RuF2Cl2 (Cmmm)

RuF2Cl2 was derived from RuF2Br2 (Cmmm; itself a constructed crystal) by replacing Br by Cl.

Structure relaxed by rVV10 in our DFT code. Also run on that structure: the hybrid HSE06 (our DFT code) and MS-PBEl (VASP).

Computing times, on virtual CPUs of a shared AMD EPYC server
Method | k-points | One run
rVV10 (our DFT code) | 5×5×7 | 22 s on 1 CPU
MS-PBEl (VASP) | 5×5×7 | not given
r2SCAN+rVV10 (VASP) | 5×5×7 | not given
HISS (our DFT code) | 3×3×4 | 40 s on 1 CPU
HSE06 (our DFT code) | 3×3×4 | 28 s on 1 CPU
RPA@r2SCAN (VASP) | n/a | not given
One run is the wall time to compute the 5-atom cell from scratch, at fixed geometry with those k-points, plus any analysis of its bands, orbitals and charges, which differs between methods. The RPA's time for a cell covers about twenty starts of its program, on the primitive cell and several k-meshes, which count as one run.

MS-PBEl is a meta-GGA “made simple”, meant for molecules on metals. MS-PBEl typically makes a semiconductor's gap 0.7 eV too narrow. Bulk RuF2Cl2 was computed with parallel spins. At its relaxed geometry under rVV10, the lower of two antiparallel starts ends about 30 meV per magnetic atom lower, so the moment, gap and stability given are not the ground state's. The geometry comes from the rVV10 functional, which tends to make lattice constants too large, by up to about 3%.

{"space_group": "Cmmm (No. 65)", "abc_angstrom": [6.892, 7.303, 3.558], "angles": [90, 90, 90], "sites": [["F", "4i", 0, 0.2587, 0], ["Cl", "4h", 0.233, 0, 0.5], ["Ru", "2a", 0, 0, 0]]}

Property | rVV10 | HSE06 | MS-PBEl
Band gap (eV) | 0.42 | 2.40 | 0.90
Formation energy (eV/atom) | −1.308 | n/a | n/a
Spin moment per atom (μB) | 0.40 | 0.40 | 0.40
Volume per atom (Å³) | 17.91 | n/a | n/a
Bulk modulus (GPa) | 25 | n/a | n/a
Harmonic-mean electron mass (m_e) | 2.259 | n/a | 2.482

In rVV10 the valence edge is mainly Cl p and Ru d; the conduction edge is mainly Ru d and F p. The hybrid HISS in our DFT code disagrees on the band gap, giving 3.41 eV. LDA in the program Quantum ESPRESSO disagrees on the volume per atom, giving 15.91 Å³. PBEsol+DMFT in the program w2dynamics has no result, as its self-consistent loop didn't settle.

At 0 K, rVV10 finds no imaginary vibration at the zone centre. The RPA's numerical error is about 5 meV per atom in a crystal with a clear gap and 15 in one without (40 in a magnetic metal), or at times three times that, so it doesn't resolve smaller differences. In RPA@r2SCAN (VASP), at the rVV10 geometry and so with some strain energy, this crystal's formation energy from the elements is −1.111 eV/atom.